Relaxed structures: BiTa on amorphous HfSiO4

The learned potential PET-MAD made the oxide and the electrode by melting and quenching. DFT then relaxed the atoms toward forces of 0.1 eV/Å.

A periodic stack of oxide and electrode (Bi23Hf19O76Si19Ta22), relaxed in r2SCAN:
159
Lattice="10.5 0 0 0 10.5 0 0 0 26.8326" pbc="T T T"
Si 10.078 1.899 0.098
O 7.06 7.234 0.209
O 1.032 1.208 0.449
O 5.404 9.366 0.544
O 6.379 2.849 0.56
O 1.869 9.143 0.666
Hf 5.392 1.213 1.146
O 10.413 6.411 1.148
Hf 10.026 8.336 1.11
Si 6.745 8.564 1.105
O 8.227 9.285 1.056
O 9.078 1.701 1.295
O 3.662 6.808 1.251
O 3.46 1.159 1.819
O 5.618 5.253 1.972
Hf 1.807 10.478 2.241
O 6.701 0.44 2.274
O 8.643 4.682 2.271
Si 4.11 5.73 2.357
O 10.392 9.871 2.411
O 3.157 4.407 2.482
Si 9.731 5.831 2.504
Hf 6.836 3.892 2.561
O 6.47 8.085 2.634
Hf 8.573 0.418 2.835
O 5.318 2.505 2.913
O 8.95 7.286 2.898
Hf 3.411 2.656 3.283
O 2.536 9.217 3.532
O 0.349 5.631 3.63
O 1.592 1.437 3.693
Si 7.677 7.983 3.725
O 4.095 6.426 3.808
O 8.646 1.887 4.16
O 8.175 9.429 4.162
O 6.685 4.481 4.49
O 7.249 7.04 4.942
Si 2.309 8.908 5.111
Si 1.945 1.376 5.338
O 3.221 2.372 5.263
O 0.968 8.024 5.343
Si 3.814 6.494 5.39
O 9.552 4.422 5.539
Hf 0.628 6.092 5.533
Si 6.628 5.673 5.576
O 3.558 8.069 5.742
O 2.501 5.632 5.802
O 2.258 10.368 5.833
Hf 9.325 2.443 5.931
O 5.133 5.961 6.144
O 0.658 1.876 6.153
Bi 6.663 0.993 6.692
O 7.488 5.418 6.931
Si 9.014 4.895 7.075
O 10.118 6.038 7.33
O 9.01 3.43 7.742
Bi 6.053 9.117 8.31
Bi 6.539 1.386 9.62
Bi 1.46 8.257 9.846
Bi 10.456 1.155 10.049
Bi 8.79 8.955 10.022
Bi 3.215 1.552 10.436
Bi 4.34 4.78 10.384
Bi 0.955 4.52 10.524
Bi 6.955 6.641 11.075
Bi 8.467 3.923 11.36
Bi 4.108 9.005 11.441
Ta 10.079 6.93 11.943
Ta 8.223 0.62 12.101
Ta 5.678 2.284 12.24
Ta 2.331 6.712 12.371
Ta 0.802 9.723 12.555
Ta 2.951 3.748 12.809
Ta 0.358 1.929 13.008
Ta 8.109 8.531 13.019
Ta 5.591 4.928 13.176
Ta 3.254 0.933 13.376
Ta 0.329 4.653 13.548
Ta 6.074 0.049 13.85
Ta 8.304 5.878 13.909
Ta 7.853 2.741 13.962
Ta 3.146 8.729 14.229
Ta 0.401 7.591 14.408
Ta 9.073 0.081 14.674
Ta 4.895 2.87 14.8
Ta 3.101 5.852 14.79
Bi 5.741 7.525 14.784
Ta 1.198 0.127 15.269
Ta 2.115 2.874 15.351
Ta 9.93 2.48 15.869
Bi 6.989 4.526 16.199
Bi 8.442 8.001 16.177
Bi 4.005 0.374 16.284
Bi 7.037 1.207 16.529
Bi 0.367 5.277 16.459
Bi 2.142 8.032 16.899
Bi 3.832 4.519 17.265
Bi 9.983 10.429 17.804
Bi 1.679 2.05 18.19
Bi 9.327 2.897 18.79
O 6.145 6.492 19.065
O 7.036 9.312 19.213
Si 6.836 7.76 19.742
O 8.312 7.329 20.349
O 2.924 6.206 20.47
O 4.684 0.499 20.686
Hf 4.87 6.044 20.748
O 5.516 4.124 20.801
O 0.334 6.747 20.78
O 10.118 9.294 20.783
Hf 6.456 10.282 20.847
O 5.721 8.045 20.932
Si 9.652 7.775 21.089
O 7.125 1.776 21.352
Si 1.64 6.021 21.431
O 2.4 10.258 21.634
O 1.28 4.479 21.682
O 0.491 1.81 21.755
Si 6.429 3.308 21.831
Si 3.632 0.77 21.868
O 3.185 2.302 22.009
Hf 9.084 2.502 21.987
O 7.884 4.056 22.009
Hf 0.547 10.353 22.152
O 7.354 9.44 22.349
O 4.659 6.043 22.697
O 9.431 7.836 22.779
O 1.861 6.705 22.927
Hf 1.702 3.097 23.026
O 9.192 0.727 23.096
O 4.375 0.392 23.309
O 5.806 3.036 23.29
Si 7.976 8.439 23.412
O 9.973 3.361 23.701
O 7.233 7.117 23.858
O 0.88 9.412 23.893
O 2.542 4.268 24.324
Hf 3.616 5.897 24.303
Hf 0.601 7.347 24.441
O 2.157 1.346 24.496
Si 8.59 0.47 24.59
Si 3.699 0.773 24.726
O 8.266 9.387 24.707
O 10.073 5.731 24.903
O 7.448 1.47 24.993
Si 9.48 4.237 25.018
O 7.839 4.407 25.224
Hf 6.156 3.004 25.253
O 5.164 4.801 25.341
O 2.317 7.193 25.438
O 4.866 7.301 25.366
Hf 6.599 6.228 25.456
O 9.842 0.803 25.632
O 3.287 9.926 25.557
O 4.675 1.593 25.743
Hf 1.235 10.228 25.757
O 10.441 8.556 26.014
O 10.072 3.378 26.284
Hf 3.692 8.176 26.713

A periodic stack of oxide and electrode (Bi23Hf19O76Si19Ta22), relaxed in r2SCAN:
159
Lattice="10.5 0 0 0 10.5 0 0 0 27.0714" pbc="T T T"
Hf 10.006 4.309 0.074
O 2.661 10.037 0.255
O 5.3 0.451 0.38
O 8.965 0.622 0.377
O 1.481 4.03 0.359
O 3.962 4.898 0.443
O 1.895 7.161 0.387
O 3.497 2.247 0.941
O 7.703 8.439 0.948
Si 2.912 3.813 1.03
Hf 5.904 9.079 0.993
Hf 1.338 8.989 1.193
Hf 8.761 6.919 1.546
O 9.957 2.714 1.607
Si 9.725 1.133 1.707
O 6.021 3.464 1.797
O 0.583 0.305 2.042
Hf 5.192 1.748 2.021
O 9.742 5.118 2.033
O 7.112 5.935 2.12
O 6.504 0.167 2.546
O 4.901 8.359 2.541
O 2.868 4.037 2.628
O 10.181 8.055 2.614
Si 6.594 4.596 2.849
O 8.884 1.014 3.103
O 2.573 9.494 3.099
Hf 9.736 3.76 3.529
O 7.796 3.802 3.572
Si 7.652 0.098 3.695
Si 3.885 8.662 3.706
O 4.516 1.7 3.867
O 5.435 4.944 3.944
O 8.138 9.062 3.923
O 1.209 2.467 4.025
Si 2.139 3.861 4.033
Hf 1.45 0.395 4.103
Si 9.662 8.498 4.128
O 0.981 4.99 4.189
O 3.268 7.37 4.462
O 0.027 9.738 4.675
O 4.582 9.578 4.873
O 7.183 0.799 5.059
O 9.667 7.211 5.092
O 3.254 3.936 5.182
Si 4.765 4.58 5.371
O 9.578 4.129 5.514
Hf 5.468 1.552 5.584
O 2.377 0.064 5.781
Hf 0.053 5.707 5.995
O 5.605 3.425 6.121
Si 3.3 6.957 6.051
O 4.556 5.939 6.24
Si 3.732 9.833 6.284
O 1.915 6.272 6.44
O 3.522 8.349 6.908
O 4.63 0.448 7.013
Bi 9.819 9.675 8.774
Bi 6.564 8.783 8.87
Bi 9.742 4.898 9.171
Bi 1.308 7.245 9.278
Bi 7.438 2.329 9.778
Bi 4.548 6.003 10.02
Ta 8.598 7.357 10.409
Bi 2.905 9.818 10.42
Ta 5.554 0.37 10.745
Bi 2.032 4.375 10.985
Ta 8.115 10.222 11.168
Bi 0.108 1.502 11.505
Ta 5.525 8.317 11.631
Ta 0.222 8.978 11.619
Ta 0.012 6.322 11.972
Ta 2.678 7.155 12.091
Bi 7.066 5.583 12.16
Ta 7.682 2.198 12.73
Bi 4.795 2.404 12.683
Ta 8.299 8.147 13.067
Ta 6.474 10.267 13.487
Bi 3.534 9.499 13.709
Ta 9.555 0.089 13.835
Bi 9.476 3.922 14.231
Bi 3.517 5.315 14.243
Bi 1.634 1.838 14.433
Ta 5.746 7.483 14.426
Ta 6.383 4.035 14.586
Bi 0.317 7.697 14.644
Ta 7.522 1.474 15.453
Ta 7.875 6.287 15.455
Ta 8.046 9.11 15.697
Ta 3.335 7.606 16.12
Ta 1.622 9.711 16.133
Ta 5.169 10.046 16.054
Ta 5.127 5.44 16.624
Bi 4.831 2.491 16.658
Bi 10.093 1.038 16.826
Ta 5.911 7.952 17.403
Bi 7.489 3.901 17.55
Ta 1.043 8.032 18.076
Bi 7.237 0.12 18.227
Bi 8.667 7.278 18.163
Bi 3.518 9.747 18.385
Bi 3.186 6.173 18.655
O 0.785 8.711 20.013
O 0.534 0.956 20.168
O 0.063 3.584 20.626
Si 0.425 10.037 20.917
O 5.217 2.684 21.018
O 8.064 4.511 21.042
O 10.174 6.231 21.04
Si 0.866 2.269 21.113
O 2.475 2.518 21.08
Si 9.629 4.737 21.35
O 9.483 9.546 21.537
Si 3.906 2.117 21.767
Hf 6.321 4.103 21.884
Hf 0.887 7.546 21.916
O 3.936 0.507 21.983
O 5.062 5.561 22.118
O 2.931 7.876 22.105
O 1.406 9.758 22.194
O 0.314 1.722 22.546
O 1.675 5.823 22.841
O 9.872 4.515 22.963
O 4.016 2.846 23.226
Hf 3.708 6.41 23.217
Hf 3.342 9.638 23.201
Hf 8.801 9.274 23.346
O 7.157 10.422 23.304
O 7.623 7.68 23.613
O 6.865 3.829 23.722
Si 0.762 4.774 23.727
O 10.441 7.926 23.733
O 1.668 3.453 23.808
O 4.907 8.056 23.776
Hf 0.894 1.578 24.406
O 2.249 0.073 24.594
Si 6.329 7.725 24.58
Si 6.444 0.076 24.73
O 4.829 0.225 24.669
O 9.612 0.153 24.739
Si 3.502 3.366 24.685
O 3.583 5.016 24.778
O 2.519 7.402 24.908
O 0.444 5.286 25.223
O 6.066 6.279 25.304
O 7.321 1.215 25.546
Hf 6.437 4.26 25.546
O 6.664 9.101 25.5
O 2.515 2.346 25.572
O 4.863 2.973 25.62
Hf 0.56 7.362 25.669
O 9.998 2.357 25.768
Si 8.914 1.112 25.902
Hf 3.651 0.83 26.304
Hf 3.545 6.559 26.51
O 8.057 4.022 26.561
O 0.114 8.934 26.763
O 9.599 6.395 26.9
O 4.746 7.96 26.938

A periodic stack of oxide and electrode (Bi23Hf19O76Si19Ta22), relaxed in r2SCAN:
159
Lattice="10.5 0 0 0 10.5 0 0 0 26.4298" pbc="T T T"
O 5.667 10.046 0.133
Hf 1.278 2.647 0.334
O 3.261 5.911 0.52
O 9.879 2.388 0.631
Hf 10.267 6.794 0.76
Si 2.149 9.494 0.868
O 1.202 8.2 0.984
O 8.148 10.27 1.092
O 5.446 7.622 1.257
Si 5.142 9.205 1.432
O 1.33 0.322 1.505
O 8.815 7.637 1.613
O 3.552 9.357 1.709
Hf 4.362 6.225 2.032
O 2.224 3.03 2.059
O 7.695 3.313 2.061
O 0.278 5.423 2.125
O 4.802 4.058 2.177
Si 6.374 3.972 2.731
O 6.051 9.671 2.692
Si 3.588 3.008 2.842
Hf 8.238 9.149 2.781
O 4.39 1.63 2.91
O 6.514 5.586 2.992
Si 0.664 0.298 3.065
O 10.089 9.624 3.233
O 10.409 1.684 3.434
O 3.239 6.862 3.477
Si 0.043 5.479 3.71
O 7.713 0.619 3.941
Hf 8.633 2.336 3.923
O 1.934 0.064 4.032
O 8.941 5.295 4.023
Hf 5.628 0.68 4.106
O 6.396 3.101 4.091
O 7.669 7.704 4.179
O 3.384 3.711 4.296
Si 7.53 6.133 4.273
O 0.668 6.865 4.289
O 0.773 4.267 4.539
Si 2.228 7.034 4.741
O 4.411 9.824 4.765
Si 2.871 9.954 5.204
Si 2.208 4.231 5.326
O 2.371 8.429 5.527
O 6.844 5.426 5.56
O 2.548 5.775 5.736
O 8.355 2.743 5.804
O 5.39 1.667 5.912
Hf 6.548 3.531 6.163
O 2.803 0.451 6.466
O 2.298 3.258 6.59
Hf 3.814 2.101 7.134
O 5.074 3.614 7.486
Bi 0.183 9.973 7.833
Bi 7.758 7.643 8.438
Bi 7.868 0.194 8.84
Bi 1.893 7.669 8.761
Bi 4.198 10.002 9.162
Bi 7.386 4.188 9.309
Bi 10.126 2.279 9.807
Bi 4.916 6.681 9.938
Bi 2.977 2.171 10.282
Bi 0.068 5.581 10.267
Ta 1.162 10.258 10.628
Ta 9.648 8.492 10.723
Ta 6.514 9.204 11.012
Ta 7.794 6.474 11.152
Bi 6.258 1.569 11.541
Ta 1.998 7.81 11.712
Ta 9.046 0.466 11.943
Ta 5.955 4.45 11.871
Ta 8.832 3.822 12.175
Ta 3.591 10.208 12.191
Bi 2.994 5.19 12.454
Ta 5.393 7.365 12.771
Ta 10.274 6.582 13.023
Bi 0.918 1.964 13.136
Ta 4.072 2.563 13.17
Ta 8.179 8.446 13.194
Ta 0.484 9.471 13.335
Ta 7.647 5.655 13.862
Ta 5.808 10.205 13.863
Ta 7.048 2.761 14.094
Ta 4.994 5.158 14.644
Bi 3.162 8.178 14.55
Ta 2.959 0.713 14.794
Bi 8.464 0.203 15.186
Bi 9.557 3.749 15.373
Ta 6.407 7.673 15.4
Ta 4.896 2.46 15.798
Bi 9.306 7.113 15.849
Bi 2.614 4.638 16.149
Ta 6.918 4.521 16.332
Bi 0.829 9.994 16.358
Bi 5.155 10.112 16.815
Bi 2.564 1.945 17.556
Bi 4.91 6.317 17.633
Bi 5.517 3.249 18.541
O 1.6 5.607 19.672
O 0.818 8.549 19.687
Si 0.923 6.99 20.171
O 3.66 0.62 20.319
O 9.866 6.567 20.325
O 9.045 9.907 20.331
O 6.395 10.258 20.297
O 1.006 0.436 20.687
O 2.193 2.871 20.775
Si 0.099 9.59 20.761
O 6.732 5.127 20.938
Si 2.342 1.286 21.035
O 4.464 8.678 21.019
Si 4.88 10.225 20.958
Si 7.654 9.519 21.058
O 7.468 7.915 21.301
Hf 8.35 6.045 21.421
Hf 1.93 4.743 21.522
O 1.888 7.127 21.548
O 3.773 5.405 21.683
O 9.132 4.301 22.184
O 10.463 8.897 22.23
O 8.346 1.633 22.318
O 5.043 0.401 22.431
Hf 5.494 4.704 22.413
Hf 3.902 7.506 22.511
O 2.543 1.179 22.708
O 7.469 9.859 22.672
O 0.275 2.413 22.774
Si 9.216 2.829 22.833
O 6.321 3.051 22.949
O 0.613 5.671 22.967
O 5.672 6.575 23.093
O 2.567 9.043 23.13
Hf 6.676 1.218 23.397
O 2.381 3.733 23.428
O 8.327 6.505 23.446
Hf 1.032 7.698 23.436
Si 1.664 2.292 23.573
Hf 6.961 8.107 23.607
O 5.024 8.811 23.923
O 2.794 6.703 24.087
Hf 3.686 10.316 24.198
O 8.937 3.276 24.417
Hf 9.686 5.271 24.368
O 4.72 4.407 24.468
O 4.826 1.565 24.67
O 1.549 1.646 25.02
O 10.492 7.059 25.102
Hf 2.856 5.05 25.212
O 7.516 1.01 25.267
O 7.603 8.845 25.287
Si 4.857 3.033 25.41
O 0.979 4.406 25.71
O 2.652 9.809 25.797
O 3.422 3.198 26.162
Si 7.293 10.168 26.188
O 6.208 3.225 26.258
O 8.884 5.132 26.261
Hf 8.246 3.204 26.392

A periodic stack of oxide and electrode (Bi23Hf19O76Si19Ta22), relaxed in r2SCAN:
159
Lattice="10.5 0 0 0 10.5 0 0 0 26.9498" pbc="T T T"
O 9.477 2.409 0.095
O 4.14 3.599 0.233
Si 0.5 1.978 0.315
O 0.542 0.348 0.486
O 9.954 6.929 0.455
O 1.867 4.961 0.598
O 3.652 10.45 0.642
Hf 5.146 1.752 0.803
O 6.838 2.756 0.753
Si 8.365 3.043 1.088
O 8.687 4.593 1.239
Hf 1.196 6.721 1.173
O 7.15 7.639 1.342
O 1.051 2.568 1.746
O 9.561 9.15 1.651
O 3.752 5.911 1.836
O 1.755 8.934 1.826
Si 0.4 9.961 1.837
Hf 2.89 3.739 1.997
Si 3.323 9.62 2.018
O 6.364 0.516 2.144
Hf 8.701 6.338 2.152
O 4.504 8.575 2.17
O 3.886 2.116 2.285
O 8.668 2.143 2.536
O 0.113 6.276 2.881
O 0.407 0.339 3.192
Si 7.335 1.287 3.205
Hf 6.185 8.523 3.263
Si 4.043 6.059 3.472
O 3.101 10.353 3.471
O 1.578 4.071 3.602
O 7.895 5.245 3.638
Hf 0.24 2.526 3.679
O 8.199 7.829 3.739
O 4.041 4.426 3.774
O 5.409 6.808 3.852
O 7.988 0.096 4.118
O 6.632 2.381 4.124
O 2.648 6.658 4.07
O 5.341 9.591 4.678
O 9.873 3.986 4.781
Hf 0.983 5.747 4.772
O 0.19 8.331 4.934
Si 4.011 10.469 4.908
O 1.57 1.832 4.966
Si 8.498 4.857 5.053
Si 9.113 7.883 5.09
Hf 1.085 10.235 5.066
O 4.352 1.492 5.331
Hf 3.151 3.341 5.333
O 9.332 6.29 5.579
Si 8.355 0.032 5.752
O 9.92 0.48 5.852
O 2.843 9.887 5.886
Hf 6.247 2.618 6.055
O 7.552 4.153 6.113
O 1.926 4.712 6.096
O 8.338 8.911 6.083
O 4.659 3.753 6.435
O 7.34 0.96 6.543
Bi 4.863 9.111 8.59
Bi 2.292 0.432 9.205
Bi 5.33 2.234 9.2
Bi 4.274 5.589 9.312
Bi 7.624 6.403 9.388
Bi 8.162 3.171 10.099
Bi 10.336 8.093 10.234
Bi 1.442 4.697 10.483
Bi 7.568 10.084 10.462
Ta 2.677 8.303 10.719
Ta 5.479 7.893 11.216
Ta 4.484 0.081 11.274
Ta 3.792 3.114 11.46
Ta 6.267 5.086 11.665
Ta 6.301 2.091 12.204
Ta 3.64 6.006 12.227
Ta 8.203 7.321 12.239
Bi 1.68 0.863 12.255
Ta 0.977 6.876 12.851
Bi 9.461 4.766 13.027
Ta 10.012 9.195 13.024
Ta 3.293 8.749 13.21
Ta 6.339 9.857 13.289
Bi 8.806 1.317 13.355
Ta 2.017 4.057 13.494
Ta 5.014 4.15 13.921
Ta 5.821 7.006 13.915
Ta 3.99 1.45 13.981
Ta 8.848 7.377 14.869
Ta 7.47 4.988 15.02
Ta 3.233 6.189 15.013
Ta 6.436 1.953 15.142
Bi 1.17 1.997 15.448
Bi 1.12 8.383 15.422
Ta 0.531 5.078 15.572
Bi 4.524 9.365 15.646
Bi 8.057 10.01 15.853
Ta 3.585 3.562 16.095
Bi 6.262 7.038 16.948
Bi 8.877 3.073 16.971
Bi 4.938 1.217 17.613
Bi 9.287 6.228 17.598
Bi 6.006 4.083 17.74
Bi 2.409 5.968 17.792
Bi 1.761 3.072 18.282
O 0.358 8.269 19.919
O 8.599 9.726 20.468
O 7.027 1.296 20.597
O 5.123 3.141 20.733
Si 10.067 9.323 20.905
Si 0.947 7.413 21.216
O 0.794 5.844 21.261
Si 6.477 2.592 21.406
O 2.067 3.229 21.42
Si 7.437 10.44 21.363
O 6.179 9.405 21.464
O 0.513 10.478 21.462
O 7.653 3.656 21.718
O 2.216 8.165 21.823
O 3.475 0.659 22.021
Hf 3.777 2.609 22.134
O 10.109 8.107 22.145
O 3.571 5.087 22.471
Hf 2.062 10.055 22.64
Hf 1.536 4.628 22.668
O 4.971 7.378 22.707
Si 6.063 8.566 22.846
O 7.943 0.258 22.868
O 5.881 2.158 22.919
O 7.498 7.924 23.171
Si 4.617 5.932 23.324
Hf 7.625 4.173 23.611
O 0.478 3.344 23.814
O 5.9 5.127 23.82
O 9.052 5.471 23.847
Hf 9.226 7.386 23.889
O 2.979 3.052 24.018
O 1.233 6.514 24.033
O 5.569 9.624 24.024
O 1.537 0.788 24.132
Hf 6.981 0.942 24.496
Si 1.57 2.359 24.49
O 2.799 8.84 24.462
O 3.751 6.294 24.745
O 7.783 2.678 24.821
Si 2.357 7.297 24.844
O 10.166 8.636 25.141
Hf 4.3 9.734 25.638
O 5.228 1.003 25.805
O 7.787 7.496 25.813
O 7.901 10.396 25.942
O 1.502 2.428 26.125
O 2.411 7.274 26.49
O 5.307 8.33 26.457
Hf 8.992 8.948 26.618
Hf 3.921 5.498 26.749
O 5.85 5.84 26.797
Si 6.509 7.296 26.796

A periodic stack of oxide and electrode (Bi23Hf19O76Si19Ta22), relaxed in r2SCAN:
159
Lattice="10.5 0 0 0 10.5 0 0 0 28.1157" pbc="T T T"
O 10.479 6.717 0.126
O 4.133 10.333 0.097
Hf 8.742 5.096 0.348
O 10.443 1.929 0.437
O 1.716 9.001 0.385
O 7.34 3.761 0.702
O 4.63 7.501 0.686
Si 6.034 2.871 0.99
O 4.631 3.797 1.115
O 9.655 9.63 1.482
Hf 1.271 5.76 1.669
O 3.369 5.708 1.874
O 7.867 6.352 1.861
Si 1.98 9.023 1.992
Hf 10.188 1.01 2.101
O 10.064 4.792 2.124
Hf 8.088 8.345 2.053
Si 4.851 8.099 2.239
O 6.257 8.949 2.204
O 6.078 2.111 2.396
O 2.058 3.667 2.407
Si 3.612 4.185 2.411
O 1.102 7.722 2.465
O 3.51 8.986 2.452
O 1.371 10.396 2.659
O 8.404 1.126 2.821
O 5.023 7.065 3.443
Si 7.266 2.046 3.518
O 9.108 7.657 3.716
O 7.815 3.557 3.761
O 4.318 3.897 3.806
Hf 8.228 5.492 3.805
O 1.591 5.765 3.787
O 0.357 1.921 3.869
Hf 0.782 3.939 4.125
Hf 0.404 7.22 4.53
O 3.466 0.966 4.611
Hf 1.651 0.509 4.664
O 6.733 1.289 4.828
O 1.74 8.891 4.8
O 9.909 5.287 4.885
O 7.038 6.148 5.147
O 2.203 3.547 5.393
Si 3.813 3.927 5.403
Hf 5.29 6.941 5.447
O 4.814 9.114 5.458
Hf 5.048 0.919 5.764
O 4.075 5.442 5.87
O 4.639 2.818 6.221
O 1.073 0.001 6.518
O 0.464 7.702 6.5
Si 1.514 8.93 6.492
Si 4.495 8.996 7.093
O 2.88 8.698 7.31
O 5.303 7.645 7.39
O 4.886 0.002 7.554
Bi 0.525 4.298 8.782
Bi 2.043 1.751 9.524
Bi 4.989 4.601 9.574
Bi 8.393 4.872 10.152
Bi 0.51 8.59 10.225
Bi 2.321 5.866 10.615
Bi 9.161 1.088 10.814
Bi 4.038 9.041 10.857
Bi 5.662 1.318 11.131
Bi 7.425 8.178 11.357
Ta 0.497 3.471 11.842
Ta 3.371 3.093 11.883
Ta 1.555 0.538 12.074
Ta 9.962 6.297 12.402
Bi 5.21 5.277 12.465
Ta 8.027 3.349 12.651
Ta 2.077 8.132 12.821
Ta 9.872 9.27 12.799
Ta 7.353 0.161 13.282
Ta 2.121 5.39 13.549
Ta 3.982 10.474 13.53
Ta 9.905 1.501 13.691
Ta 5.433 8.016 13.659
Ta 5.295 2.451 13.834
Ta 2.101 2.558 14.203
Ta 8.072 7.602 14.338
Ta 9.893 4.322 14.434
Ta 6.978 4.952 14.652
Ta 1.326 10.239 14.769
Ta 0.254 7.359 14.862
Bi 7.703 2.271 15.549
Ta 6.144 9.848 15.549
Ta 9.097 9.925 15.455
Bi 3.061 7.613 15.578
Bi 4.218 4.262 15.866
Ta 1.431 4.943 16.238
Bi 3.706 0.902 16.289
Bi 0.347 2.146 16.622
Bi 6.008 6.961 16.601
Bi 9.106 5.856 16.838
Bi 0.63 9.064 17.48
Bi 6.528 0.993 18.168
Bi 7.988 8.99 18.172
Bi 3.229 3.638 18.749
Bi 1.16 5.693 18.981
O 5.532 5.591 20.964
O 10.322 9.006 21.033
O 8.433 6.916 21.061
O 2.064 0.717 21.743
O 8.148 3.89 21.808
Si 9.558 7.8 21.811
O 3.792 2.759 21.87
Hf 4.058 4.697 21.886
Hf 7.214 5.606 21.949
O 9.739 1.706 22.126
Hf 0.289 0.056 22.183
O 4.705 0.267 22.177
Si 3.453 1.262 22.337
O 2.436 5.596 22.442
O 0.186 4.157 22.543
O 0.138 6.827 22.524
Si 9.375 3.207 22.61
Si 0.932 5.517 23.029
O 8.824 8.699 23.003
O 5.38 4.915 23.479
O 7.599 6.472 23.687
O 6.28 8.754 23.737
Hf 5.548 0.012 23.956
O 7.164 1.071 23.978
O 3.426 1.249 24.038
Si 7.711 8.039 23.993
O 0.704 9.912 23.962
O 8.883 3.122 24.18
O 1.012 5.505 24.648
O 3.616 3.685 24.77
Si 7.667 2.301 24.905
Si 5.148 4.27 24.968
Si 2.897 2.303 25.205
O 6.326 3.171 25.178
O 1.306 2.379 25.343
Si 1.117 9.49 25.441
O 8.184 8.256 25.535
O 2.705 9.472 25.663
O 5.195 0.04 25.966
O 0.543 8.012 25.996
O 8.41 1.843 26.266
O 5.053 5.062 26.371
Hf 1.055 6.024 26.5
O 0.236 10.4 26.534
Hf 10.275 2.331 26.648
O 5.815 7.944 26.588
O 3.501 1.921 26.656
O 2.962 6.957 26.756
Si 7.371 7.649 26.813
O 10.08 4.33 27.043
Hf 4.033 8.754 27.011
O 7.744 6.112 27.111
Si 4.678 0.965 27.216
Hf 10.289 8.834 27.804
O 5.824 1.868 27.875
Hf 4.02 5.708 27.929
O 2.09 4.988 27.953
O 8.166 8.439 28.047

A periodic stack of oxide and electrode (Bi23Hf19O76Si19Ta22), relaxed in r2SCAN:
159
Lattice="10.5 0 0 0 10.5 0 0 0 27.0729" pbc="T T T"
O 4.26 3.444 0.029
Si 5.435 6.424 0.004
Si 5.882 3.445 0.147
Si 2.671 3.763 0.106
O 2.284 8.005 0.064
Si 1.893 9.581 0.079
O 2.185 5.311 0.362
O 6.394 7.619 0.471
O 9.591 5.755 0.648
Si 9.335 9.929 0.735
O 5.693 10.359 0.741
O 0.5 9.917 0.942
O 2.955 10.463 0.94
Si 2.672 6.734 1.05
O 4.267 6.464 1.149
O 9.121 0.825 1.544
O 6.584 2.92 1.5
O 2.207 2.956 1.466
O 8.602 8.769 1.542
Si 4.371 0.042 1.728
O 9.964 2.996 2.04
Hf 6.678 8.781 2.026
Hf 9.931 4.962 2.399
O 1.97 7.066 2.445
Hf 8.019 2.243 2.615
Hf 0.414 1.103 2.66
O 4.392 1.324 2.667
O 4.565 9.211 2.675
Si 2.323 3.456 3.011
O 7.186 0.16 3.115
O 1.301 4.675 3.226
O 8.33 4.213 3.51
O 6.404 7.651 3.648
O 3.76 3.767 3.667
O 0.64 9.955 3.69
O 1.884 2.072 3.781
O 10.03 6.434 3.829
O 9.569 1.576 4.139
O 3.928 6.571 4.279
Hf 1.815 6.542 4.424
O 6.894 2.252 4.45
Si 6.859 0.596 4.643
Hf 3.939 1.635 4.608
Hf 4.288 8.686 4.7
O 5.385 0.116 5.045
O 2.949 0.004 5.221
Si 6.616 7.134 5.182
Si 9.501 6.772 5.344
Hf 7.865 4.024 5.428
Hf 4.173 4.841 5.44
O 6.347 5.499 5.41
O 8.126 7.587 5.512
O 2.551 8.145 5.473
Hf 1.142 9.62 5.504
O 8.011 0.202 5.701
O 2.296 5.14 5.734
Si 9.292 1.237 5.754
O 0.245 7.695 5.795
O 4.53 2.936 5.952
O 9.202 5.333 6.019
O 5.547 7.964 6.048
O 0.062 0.52 6.411
O 8.808 2.61 6.435
Bi 7.041 6.993 8.918
Bi 8.787 9.709 8.921
Bi 4.499 4.89 9.041
Bi 3.744 8.04 9.535
Bi 6.715 2.044 9.573
Bi 3.71 1.161 9.77
Bi 0.358 1.781 10.15
Ta 6.197 9.614 10.321
Bi 1.313 5.047 10.476
Bi 8.683 5.173 10.85
Bi 0.911 9.046 11.071
Ta 8.408 8.05 11.397
Ta 8.285 0.485 11.569
Ta 4.033 3.806 11.6
Ta 5.605 6.914 11.851
Ta 4.066 9.407 12.182
Ta 5.532 1.389 12.327
Ta 2.869 6.823 12.33
Ta 2.639 1.294 12.527
Bi 6.66 4.094 12.881
Ta 0.051 6.784 12.927
Bi 10.331 1.899 13.185
Ta 6.682 9.381 13.204
Ta 1.89 4.148 13.254
Ta 9.405 9.471 13.636
Ta 7.722 6.808 13.794
Ta 1.872 9.117 14.006
Ta 4.395 5.239 14.203
Bi 7.396 1.335 14.686
Ta 4.711 7.784 14.701
Bi 3.846 2.553 14.814
Bi 9.871 4.696 14.984
Ta 1.961 6.368 15.004
Ta 4.473 10.307 15
Ta 9.974 7.684 15.627
Ta 7.494 9.047 15.908
Bi 0.17 0.098 16.296
Bi 6.994 6.099 16.516
Ta 2.492 8.659 16.53
Bi 3.819 5.71 17.16
Bi 3.335 0.73 17.715
Bi 6.487 0.856 17.665
Bi 0.66 6.091 17.755
Bi 5.147 8.573 17.884
Bi 9.297 8.792 18.302
O 8.547 3.906 19.761
O 8.331 6.593 20.362
O 9.204 1.01 20.629
O 1.074 2.294 20.55
Si 7.752 5.045 20.582
O 6.173 4.921 20.77
Hf 9.73 2.876 21.015
O 6.847 0.198 21.563
O 3.057 3.68 21.561
Si 8.344 0.663 21.942
O 5.251 2.275 21.917
Si 1.916 2.635 21.897
Si 8.994 6.635 21.884
Hf 4.882 4.214 22.149
O 8.619 4.994 22.08
O 0.062 6.885 22.097
Si 5.639 0.828 22.45
O 8.377 2.256 22.56
O 4.449 10.27 22.593
O 0.595 3.419 22.654
O 8.142 7.62 22.824
O 2.278 1.484 23.007
O 8.984 10.218 23.049
O 1.085 9.345 23.334
O 3.743 5.486 23.363
O 5.655 7.244 23.353
O 6.174 4.168 23.712
Hf 1.088 7.323 23.738
Hf 2.901 10.219 23.826
O 6.389 1.157 23.933
Si 7.06 7.669 24.041
O 3.092 7.922 23.986
Si 4.294 6.788 24.101
Hf 7.478 2.984 24.302
Hf 0.391 3.392 24.65
Hf 10.119 10.122 24.633
O 0.586 5.554 24.722
O 10.082 1.614 24.802
O 6.791 9.078 24.784
O 7.631 6.627 25.141
O 10.207 7.918 25.084
O 9.008 4.106 25.15
O 4.226 10.497 25.337
Hf 6.062 0.139 25.697
O 4.654 6.63 25.678
O 1.586 10.142 25.679
Hf 9.396 6.097 25.794
O 1.892 3.19 25.915
O 6.512 2.408 26.093
O 8.868 10.093 26.294
O 6.269 5.014 27.052
